Relaxed surfaces of Fe3PdAs8 (P2/m)

Miller indices refer to the conventional cell with roughly a = 5.3 Å, b = 3.0 Å, c = 12.1 Å, beta = 90.3°. A slab's termination, or an adsorbate's site, needn't be the most stable one. Unless it was free, the lattice is the bulk crystal's, which may come from another functional.

A (110) slab (32 As, 12 Fe and 4 Pd atoms, net moment 0.8 μB), relaxed in r2SCAN:
48
Lattice="6.0713 0 0 -0.0192 12.0745 0 0 0 23.1923" pbc="T T F"
As 5.036 3.739 7.141
As 2.102 5.164 7.099
As 4.999 9.914 7.3
As 1.953 11.239 7.383
Pd 5.941 5.995 7.667
Fe 2.903 3.068 7.772
As 3.661 6.871 7.806
Fe 5.868 12.055 7.778
As 3.721 0.826 7.948
Fe 2.866 9.129 7.86
As 0.732 2.241 8.002
As 0.698 8.335 8.015
As 3.693 3.751 9.813
As 0.775 5.136 9.785
As 3.662 9.876 9.909
As 0.693 11.228 9.879
Fe 4.543 0.01 10.221
Fe 1.478 2.992 10.327
Pd 4.554 6.034 10.259
Fe 1.462 9.044 10.353
As 2.348 0.824 10.745
As 5.402 2.199 10.716
As 2.265 6.899 10.654
As 5.377 8.314 10.766
As 2.156 3.753 12.427
As 5.185 11.244 12.447
As 5.268 5.168 12.538
As 2.131 9.869 12.476
Fe 0 3.024 12.84
Pd 2.979 6.034 12.933
Fe 6.055 9.075 12.865
Fe 2.99 12.057 12.971
As 0.769 0.839 13.313
As 3.871 2.191 13.283
As 0.687 6.931 13.407
As 3.84 8.316 13.38
As 0.764 3.732 15.177
As 0.73 9.827 15.191
As 3.813 11.242 15.244
Fe 4.667 2.938 15.332
Fe 1.665 0.012 15.414
As 3.873 5.196 15.387
Fe 4.63 8.999 15.421
Pd 1.592 6.072 15.525
As 5.581 0.828 15.81
As 2.535 2.153 15.892
As 5.432 6.903 16.094
As 2.498 8.329 16.051

A (001) slab (8 As, 3 Fe and 1 Pd atoms, net moment 2.4 μB), relaxed in r2SCAN with the first 5 atoms held:
12
Lattice="3.0478 0 0 0 5.2509 0 0 0 24.9139" pbc="T T F"
As 0 0.966 10.372
Fe 1.524 2.615 11.081
As 0 4.254 11.897
As 1.524 1.672 13.263
Fe 0 0 14.073
As 1.524 1.816 7.019
Pd 0 0.05 8.074
As 1.524 3.444 8.846
As 1.524 3.617 14.814
As 0 0.829 16.364
Fe 1.524 2.627 17.043
As 0 4.244 18.067
